Relaxed structures: In0.75Ga0.25As/AlAs on In0.3125Ga0.6875As(110)

Each layer is strained to the substrate's lattice, and an alloy is one quasirandom cell.

Bulk In0.75Ga0.25As, strained in its (110) plane (16 As, 4 Ga and 12 In atoms), relaxed in r2SCAN+rVV10:
32
Lattice="8.184 0 0 0 11.574 0 0 0 8.663" pbc="T T T"
As 2.051 9.943 0.969
In 4.067 0.001 1.067
As 2.057 4.281 1.085
As 6.128 4.311 1.083
In 0.018 5.853 1.062
In 4.076 5.854 1.063
As 6.136 10.036 1.087
In 0.027 11.562 1.064
As 0.008 1.413 3.251
In 2.068 2.947 3.308
In 6.11 2.946 3.313
As 4.089 7.117 3.35
In 2.063 8.698 3.295
In 6.121 8.687 3.308
As 4.076 1.321 3.365
As 0.003 7.148 3.356
In 0.024 0.016 5.432
As 2.045 4.484 5.415
As 6.139 4.511 5.431
Ga 0.016 5.847 5.428
Ga 4.076 5.839 5.429
As 6.046 10.192 5.416
Ga 4.069 11.57 5.437
As 2.138 10.099 5.514
As 4.093 1.355 7.47
In 2.071 2.956 7.523
In 6.112 2.962 7.53
As 0.091 7.233 7.463
As 4.004 7.202 7.474
Ga 2.066 8.664 7.514
In 6.124 8.689 7.526
As 8.182 1.447 7.578

A superlattice of the two layers (32 Al, 64 As, 8 Ga and 24 In atoms), relaxed in r2SCAN:
128
Lattice="8.184 0 0 0 11.574 0 0 0 33.1643" pbc="T T T"
As 2.049 4.205 1.005
As 6.131 4.191 1.031
As 6.134 9.991 1.026
In 4.09 0.013 1.115
In 8.183 0.006 1.057
In 4.093 5.785 1.058
In 8.179 5.784 1.101
As 2.047 9.986 1.063
As 0.002 1.385 3.272
In 2.066 2.924 3.281
In 6.109 2.919 3.326
As 4.088 7.055 3.348
In 6.115 8.648 3.273
In 2.065 8.654 3.329
As 4.078 1.298 3.418
As -0.001 7.101 3.377
As 2.042 4.441 5.412
As 6.138 4.477 5.447
Ga 4.074 5.802 5.448
As 6.045 10.136 5.405
In 0.023 11.545 5.447
Ga 0.015 5.815 5.456
As 2.138 10.05 5.547
Ga 4.071 11.523 5.472
As 4.094 1.311 7.502
In 2.069 2.912 7.529
In 6.112 2.922 7.545
As 0.09 7.188 7.498
As 4.005 7.158 7.501
Ga 2.065 8.618 7.548
In 6.124 8.65 7.535
As 8.18 1.399 7.599
As 2.052 9.902 9.662
As 2.06 4.233 9.765
As 6.128 4.263 9.768
In 0.018 5.804 9.758
In 4.078 5.811 9.759
As 6.137 9.991 9.768
In 0.028 11.521 9.758
In 4.069 11.532 9.764
As 0.01 1.363 11.958
In 2.068 2.907 11.997
In 6.112 2.9 12
In 6.121 8.643 11.995
In 2.064 8.654 11.983
As 4.075 1.276 12.063
As 0.005 7.101 12.055
As 4.089 7.069 12.056
As 2.044 4.431 14.115
As 6.141 4.458 14.12
Ga 0.017 5.811 14.135
Ga 4.076 5.798 14.147
As 6.048 10.136 14.114
Ga 4.072 11.528 14.14
As 2.139 10.047 14.202
In 0.025 11.552 14.154
As 4.093 1.297 16.195
In 6.115 2.933 16.24
As 4.006 7.133 16.228
As 0.093 7.169 16.2
Ga 2.069 8.638 16.225
In 6.125 8.657 16.249
As 0 1.385 16.333
In 2.07 2.93 16.253
As 2.049 10.114 18.24
Al 0.019 5.832 18.277
Al 4.077 5.827 18.309
Al 0.021 11.554 18.313
Al 4.077 11.553 18.262
As 2.051 4.44 18.393
As 6.136 4.471 18.362
As 6.14 10.205 18.369
As 4.087 1.494 20.227
As 0.007 1.494 20.266
Al 2.046 2.912 20.303
Al 6.14 2.916 20.269
As 0 7.3 20.26
As 4.094 7.307 20.274
Al 2.047 8.707 20.262
Al 6.14 8.712 20.304
Al 4.093 0.036 22.231
Al -0.001 5.812 22.237
Al 4.094 5.813 22.243
As 2.046 10.19 22.238
Al 0 0.035 22.253
As 2.048 4.394 22.269
As 6.138 4.385 22.253
As 6.139 10.19 22.272
As 0.001 1.505 24.231
As 4.091 1.502 24.22
Al 2.047 2.925 24.244
Al 6.138 2.923 24.238
As 0 7.288 24.219
As 4.093 7.288 24.222
Al 2.047 8.712 24.22
Al 6.138 8.711 24.24
Al 0 0.029 26.204
Al 4.092 0.03 26.204
As 2.047 4.398 26.219
As 6.137 4.398 26.216
Al 0 5.82 26.205
Al 4.092 5.82 26.205
As 2.046 10.179 26.209
As 6.138 10.182 26.219
As 0 1.505 28.178
As 4.091 1.501 28.187
Al 2.046 2.925 28.196
Al 6.137 2.925 28.197
As -0.001 7.289 28.187
As 4.092 7.291 28.183
Al 2.046 8.71 28.196
Al 6.137 8.71 28.197
Al -0.001 0.022 30.146
Al 4.091 0.021 30.164
As 2.046 4.403 30.173
As 6.136 4.402 30.179
Al -0.001 5.813 30.166
Al 4.091 5.813 30.158
As 2.044 10.185 30.182
As 6.138 10.189 30.173
As 4.09 1.52 32.112
As 8.183 1.525 32.077
Al 2.045 2.896 32.122
Al 6.136 2.897 32.133
As 4.091 7.325 32.093
As 8.182 7.314 32.114
Al 6.138 8.694 32.131
Al 2.043 8.694 32.151
